Relaxed structures from a DFT study of a free-standing (111) film of 5 cation layers cut from monoclinic (P21/c) ZrO2; with 1 × (O replaced by 2 F) on each face per 49 Å² cell

They can include metastable forms, forms that only their symmetry keeps from distorting, and reference structures, such as a clean host or a free molecule. Many lattices were held, and may come from another functional. Learned potentials proposed many of the starting structures, and made any amorphous part.

A film (4 F, 38 O and 20 Zr atoms), relaxed in r2SCAN+rVV10:
62
Lattice="7.3283 0 0 -3.1496 6.743 0 0 0 28.5" pbc="T T F"
F -0.484 3.566 6.976
F -0.988 6.19 7.27
O 1.822 5.333 7.752
O -0.214 0.854 7.901
O 3.551 2.046 8.018
Zr 5.255 0.554 8.501
Zr 1.701 1.07 8.5
Zr -0.076 4.621 8.534
Zr 3.257 4.072 8.747
O 1.327 3.114 9.099
O 5.25 4.297 9.171
O 0.073 6.583 9.493
O 2.962 5.862 9.875
O 5.601 1.634 10.217
O 1.137 0.925 10.499
O 3.335 3.284 10.681
O -0.1 4.347 10.849
Zr 5.338 3.4 11.224
Zr 1.405 2.911 11.357
Zr 6.578 0.189 11.51
Zr -0.454 6.452 11.557
O -2.362 5.486 11.938
O 1.502 6.605 12.154
O -0.441 2.198 12.345
O 2.37 1.454 12.635
O 1.921 3.973 13.026
O 4.725 3.234 13.294
O -0.387 5.53 13.537
O 3.5 6.668 13.724
Zr 1.583 5.691 14.107
Zr -2.317 5.211 14.171
Zr 2.855 2.515 14.332
Zr 6.283 2.036 14.395
O 4.366 1.058 14.778
O 0.925 2.197 14.965
O 3.141 4.492 15.208
O -1.383 3.753 15.476
O -1.833 6.273 15.867
O 0.979 5.528 16.157
O 6.364 1.121 16.348
O 2.899 2.24 16.564
Zr 0.991 1.275 16.945
Zr 4.438 0.794 16.993
Zr -0.867 4.816 17.145
Zr 2.528 4.327 17.278
O 0.637 3.38 17.653
O 4.53 4.443 17.821
O 2.55 0.059 18.003
O 2.264 6.092 18.285
O 4.905 1.865 18.627
O 0.464 1.144 19.009
O 2.616 3.429 19.33
O -0.789 4.613 19.403
Zr 4.609 3.655 19.754
Zr 5.762 0.429 20.001
Zr 0.613 3.106 19.967
Zr -1.163 6.657 20.002
O 4.315 5.681 20.484
O 3.901 0.13 20.601
O 6.044 2.394 20.75
F 1.527 1.538 21.231
F 1.024 4.162 21.524

A film (4 F, 38 O and 20 Zr atoms), relaxed in r2SCAN+rVV10:
62
Lattice="7.3283 0 0 -3.1496 6.743 0 0 0 28.8" pbc="T T F"
F -0.511 3.605 7.022
F -1.019 6.227 7.319
O 1.795 5.372 7.795
O -0.241 0.895 7.947
O 3.522 2.084 8.062
Zr 5.227 0.592 8.544
Zr 1.673 1.109 8.549
Zr -0.102 4.66 8.581
Zr 3.228 4.111 8.79
O 1.3 3.154 9.146
O 5.224 4.33 9.214
O 0.049 6.621 9.539
O 2.938 5.902 9.916
O 5.569 1.668 10.262
O 1.111 0.964 10.547
O 3.307 3.332 10.726
O -0.127 4.386 10.896
Zr 5.313 3.435 11.258
Zr 1.381 2.951 11.408
Zr 6.548 0.224 11.556
Zr -0.475 6.493 11.606
O -2.389 5.524 11.983
O 1.479 6.638 12.206
O -0.469 2.231 12.388
O 2.363 1.501 12.67
O 1.88 4.009 13.086
O 4.696 3.265 13.329
O -0.417 5.59 13.59
O 3.469 6.699 13.783
Zr -2.347 5.232 14.195
Zr 1.553 5.727 14.177
Zr 6.244 2.067 14.434
Zr 2.835 2.549 14.382
O 4.344 1.098 14.836
O 0.908 2.183 14.984
O 3.127 4.51 15.255
O -1.375 3.798 15.485
O -1.885 6.272 15.921
O 0.976 5.578 16.228
O 6.322 1.237 16.43
O 2.868 2.256 16.633
Zr 0.985 1.267 16.929
Zr 4.43 0.828 17.093
Zr -0.935 4.81 17.207
Zr 2.545 4.372 17.356
O 0.595 3.394 17.679
O 4.525 4.421 17.886
O 2.546 0.02 18.062
O 2.332 6.165 18.306
O 4.718 1.823 18.854
O 0.473 1.158 18.968
O 2.52 3.609 19.399
O -0.804 4.56 19.542
Zr 0.593 3 19.809
Zr 4.568 3.617 20.02
Zr 5.775 0.375 20.104
Zr -1.106 6.636 20.058
O 4.364 5.811 20.52
O 0.809 6.574 20.739
O 6.233 2.279 20.807
F 1.665 1.655 21.141
F 3.859 3.317 21.778

A film (4 F, 38 O and 20 Zr atoms), relaxed in r2SCAN+rVV10:
62
Lattice="7.3283 0 0 -3.1496 6.743 0 0 0 28.6" pbc="T T F"
F -0.506 3.597 6.997
F -1.012 6.218 7.293
O 1.801 5.363 7.776
O -0.235 0.887 7.923
O 3.53 2.075 8.042
Zr 5.234 0.585 8.525
Zr 1.68 1.099 8.522
Zr -0.096 4.65 8.557
Zr 3.236 4.103 8.771
O 1.306 3.144 9.122
O 5.23 4.325 9.194
O 0.053 6.612 9.516
O 2.945 5.894 9.896
O 5.578 1.663 10.242
O 1.115 0.954 10.521
O 3.314 3.319 10.705
O -0.121 4.376 10.871
Zr 5.317 3.43 11.246
Zr 1.383 2.938 11.376
Zr 6.56 0.218 11.535
Zr -0.474 6.48 11.579
O -2.38 5.515 11.963
O 1.485 6.627 12.175
O -0.464 2.227 12.368
O 2.359 1.486 12.647
O 1.892 3.999 13.05
O 4.705 3.265 13.32
O -0.407 5.567 13.562
O 3.48 6.695 13.752
Zr 1.565 5.718 14.128
Zr -2.331 5.238 14.204
Zr 2.836 2.547 14.347
Zr 6.254 2.068 14.418
O 4.341 1.082 14.792
O 0.907 2.198 14.971
O 3.118 4.518 15.229
O -1.379 3.784 15.499
O -1.854 6.289 15.904
O 0.958 5.563 16.186
O 6.323 1.17 16.38
O 2.885 2.266 16.577
Zr 0.971 1.301 16.934
Zr 4.397 0.81 17.004
Zr -0.863 4.829 17.203
Zr 2.511 4.347 17.309
O 0.646 3.387 17.669
O 4.532 4.428 17.827
O 2.521 0.098 18.047
O 2.236 6.126 18.304
O 4.806 1.841 18.703
O 0.332 1.102 18.956
O 2.619 3.56 19.355
O -0.82 4.596 19.442
Zr 4.65 3.625 19.753
Zr 5.901 0.454 19.958
Zr -1.302 6.708 20.035
Zr 0.729 3.076 20.119
O 4.259 5.729 20.505
F 3.948 0.04 20.645
O 6.036 2.345 20.79
O 1.644 1.566 21.102
F 0.913 4.293 21.603
